Relaxed point defects in Cu2ZnSiTe4 (I-4)

Each is one defect in a periodic cell, named by the atoms that it adds and removes. Nearby atoms may have rearranged, and its site needn't be the most stable one. Unless it was free, the lattice is the bulk crystal's, which may come from another functional.

One interstitial H atom (Cu12HSi6Te24Zn6, charge +1), relaxed in HSE06:
49
Lattice="2.9925 -8.9774 -5.9359 2.9925 8.9774 -5.9359 8.9774 -2.9925 5.9359" pbc="T T T"
Cu 5.978 -2.999 -8.929
Zn 9.055 -0.085 -8.77
Cu 5.638 3.238 -8.578
Te 4.537 -4.492 -7.42
Te 7.394 -1.528 -7.379
Te 4.472 1.406 -7.351
Si 6.082 -5.928 -6.053
Cu 3.014 -2.977 -5.949
Cu 8.984 -3.001 -5.93
Si 5.992 -0.013 -5.913
Si 11.964 -0.018 -5.928
Cu 8.992 2.981 -5.913
Si 5.967 5.997 -5.913
Te 4.655 -7.572 -4.654
Te 7.486 -4.557 -4.47
Te 13.452 -4.564 -4.484
Te 4.486 -1.447 -4.47
Te 10.458 -1.435 -4.476
Te 7.497 1.428 -4.48
Te 4.486 4.539 -4.478
H 3.94 -6.314 -3.736
Cu 8.989 -6.007 -2.994
Zn 5.982 -2.988 -2.974
Zn 11.921 -3.04 -3.006
Cu 2.982 -0.005 -2.987
Cu 8.973 -0.003 -2.959
Zn 6.021 3.002 -2.998
Zn 11.944 3.004 -2.97
Cu 8.961 5.981 -2.973
Te 10.394 -10.469 -1.474
Te 10.394 -4.514 -1.463
Te 1.556 -1.497 -1.461
Te 7.542 -1.509 -1.462
Te 4.462 1.485 -1.513
Te 10.417 1.488 -1.464
Te 7.539 4.486 -1.459
Te 7.561 -7.468 -1.44
Te 4.447 -4.468 -1.407
Si 8.976 -3.003 -0.007
Cu 5.998 -0.002 -0.012
Cu 11.957 0.002 0.013
Si 8.977 2.981 -0.024
Cu 11.898 5.948 -0.044
Te 10.465 -7.508 1.426
Te 7.486 1.548 1.436
Te 7.472 -4.418 1.461
Te 10.467 -1.563 1.454
Te 4.496 -1.545 1.452
Zn 8.967 -0.017 2.939

One interstitial H atom (Cu12HSi6Te24Zn6, atomic moments summing to 0.6 μB), loosely relaxed in HSE06:
49
Lattice="2.9925 -8.9774 -5.9359 2.9925 8.9774 -5.9359 8.9774 -2.9925 5.9359" pbc="T T T"
Cu 5.974 -2.945 -8.98
Zn 9.012 -0.118 -8.732
Cu 5.704 3.185 -8.627
Te 4.511 -4.387 -7.485
Te 7.386 -1.569 -7.334
Te 4.488 1.416 -7.346
Si 6.009 -5.895 -5.996
Cu 3.031 -2.953 -5.952
Cu 9.033 -2.99 -5.921
Si 5.994 -0.021 -5.905
Si 11.976 -0.002 -5.927
Si 5.98 5.984 -5.922
Te 4.606 -7.782 -4.614
Te 7.564 -4.5 -4.461
Te 13.415 -4.548 -4.523
Te 10.477 -1.42 -4.47
Te 7.498 1.443 -4.492
Te 4.484 4.546 -4.484
Te 4.5 -1.441 -4.447
H 3.99 -6.437 -3.77
Cu 8.99 -5.983 -2.967
Zn 6.047 -2.989 -2.992
Zn 11.929 -3.032 -2.993
Cu 2.992 0.004 -2.972
Cu 8.965 0.001 -2.964
Zn 5.983 2.974 -2.982
Zn 11.965 2.984 -2.974
Cu 8.975 5.966 -2.978
Te 10.391 -10.442 -1.499
Te 1.562 -1.509 -1.466
Te 4.441 1.504 -1.494
Te 10.413 1.485 -1.461
Te 7.536 4.479 -1.478
Te 7.559 -7.479 -1.448
Te 4.464 -4.457 -1.438
Te 10.401 -4.493 -1.434
Te 7.529 -1.479 -1.434
Cu 11.84 5.933 -0.088
Cu 6.002 -5.987 0.005
Si 8.975 -2.978 -0.002
Cu 5.948 0.009 -0.009
Cu 11.953 -0.008 0.024
Si 8.944 2.967 -0.024
Te 10.499 -7.511 1.422
Te 7.439 1.548 1.432
Te 7.488 -4.426 1.456
Te 4.487 -1.564 1.468
Te 10.456 -1.553 1.483
Zn 8.975 0.052 2.95

One interstitial H atom (Cu12HSi6Te24Zn6, charge -1), loosely relaxed in HSE06:
49
Lattice="2.9925 -8.9774 -5.9359 2.9925 8.9774 -5.9359 8.9774 -2.9925 5.9359" pbc="T T T"
Cu 5.962 -2.952 -8.834
Te 4.548 -4.511 -7.372
Te 7.46 -1.456 -7.406
Te 4.591 1.531 -7.378
H 4.669 4.658 -7.247
Si 5.534 5.513 -6.376
Cu 9.01 -2.978 -5.953
Si 6.011 -6.012 -5.947
Cu 2.991 -2.999 -5.922
Si 6.021 0.01 -5.942
Cu 2.997 2.976 -5.873
Te 4.558 -7.481 -4.499
Te 7.516 -4.551 -4.51
Te 13.481 -4.534 -4.461
Te 4.518 -1.436 -4.493
Te 10.501 -1.419 -4.482
Te 7.502 1.449 -4.463
Te 4.417 4.491 -4.332
Zn 6.146 -9.089 -3.079
Cu 3.087 -6.027 -3.026
Cu 8.998 -5.999 -2.988
Zn 6.041 -2.983 -2.985
Cu 3.041 0.034 -3.002
Cu 9.026 0.03 -2.952
Zn 12.002 -2.963 -2.946
Zn 6.017 2.994 -2.918
Te 10.406 -10.493 -1.476
Te 7.564 -7.507 -1.473
Te 4.553 -4.564 -1.538
Te 10.428 -4.491 -1.471
Te 7.573 -1.48 -1.458
Te 1.539 -1.396 -1.507
Te 7.603 4.504 -1.46
Te 4.476 1.472 -1.435
Te 10.463 1.531 -1.44
Cu 11.962 -11.948 0
Si 9.02 -8.967 -0.011
Cu 6.027 -6.035 -0.011
Si 8.97 -3.016 -0.015
Si 8.997 2.991 0.009
Cu 5.937 -0.115 0.084
Te 4.343 -1.742 1.284
Te 7.447 -4.425 1.426
Te 10.455 -1.576 1.444
Te 7.487 1.528 1.432
Te 10.492 -7.541 1.491
Cu 5.93 -2.919 2.878
Zn 8.992 -5.897 2.955
Zn 8.978 -0.011 2.967
